Relaxed structures: P4/nmm LaOCl(001) on Fm-3m BaO(100)

1 cell of LaOCl(001) on 1 of BaO(100), with [010] along [011]; the film is strained by −4.8% and −4.8% in the plane and +5.9% along its normal. The learned potential PET-MAD placed the film on the substrate, for up to three pairs of terminations. DFT then relaxed up to 6 Å on each side of the interface, with the rest of the substrate held and the rest of the film rigid, and the same atoms of each slab alone.

The interface (7 Ba, 6 Cl, 6 La and 13 O atoms), relaxed in r2SCAN+rVV10:
32
Lattice="3.9007 0 0 0 3.9007 0 0 0 53.76" pbc="T T F"
Ba 3.9 3.9 6.956
O 1.946 1.942 7.094
O 3.893 0.004 9.627
Ba 1.953 1.954 9.685
Ba 0 0 12.466
O 1.95 1.95 12.466
O 0 0 15.224
Ba 1.95 1.95 15.224
Ba 0 0 17.982
O 1.95 1.95 17.982
Ba 1.942 1.966 20.75
O 3.889 0.022 20.8
O 1.918 2.018 23.367
Ba 3.886 0.025 23.475
Cl 3.706 0.412 26.743
La 1.755 2.364 28.167
O 1.754 0.415 29.462
O 3.704 2.365 29.462
La 3.704 0.416 30.762
Cl 1.753 2.367 32.164
Cl 3.704 0.418 34.068
La 1.752 2.368 35.464
O 1.753 0.418 36.764
O 3.703 2.369 36.761
La 3.703 0.417 38.061
Cl 1.753 2.367 39.459
Cl 3.704 0.418 41.363
La 1.754 2.369 42.776
O 1.758 0.419 44.074
O 3.708 2.369 44.071
La 3.705 0.418 45.371
Cl 1.754 2.37 46.857

The strained slab of P4/nmm LaOCl(001) alone (6 Cl, 6 La and 6 O atoms), relaxed in r2SCAN+rVV10:
18
Lattice="3.9007 0 0 0 3.9007 0 0 0 33.6" pbc="T T F"
Cl 3.678 0.467 6.705
La 1.728 2.417 8.193
O 1.73 0.467 9.492
O 3.68 2.417 9.489
La 3.679 0.467 10.787
Cl 1.727 2.416 12.202
Cl 3.678 0.467 14.106
La 1.727 2.417 15.502
O 1.727 0.467 16.802
O 3.677 2.417 16.799
La 3.677 0.466 18.099
Cl 1.727 2.416 19.497
Cl 3.678 0.467 21.401
La 1.729 2.418 22.815
O 1.732 0.468 24.112
O 3.683 2.418 24.109
La 3.679 0.467 25.409
Cl 1.729 2.419 26.895
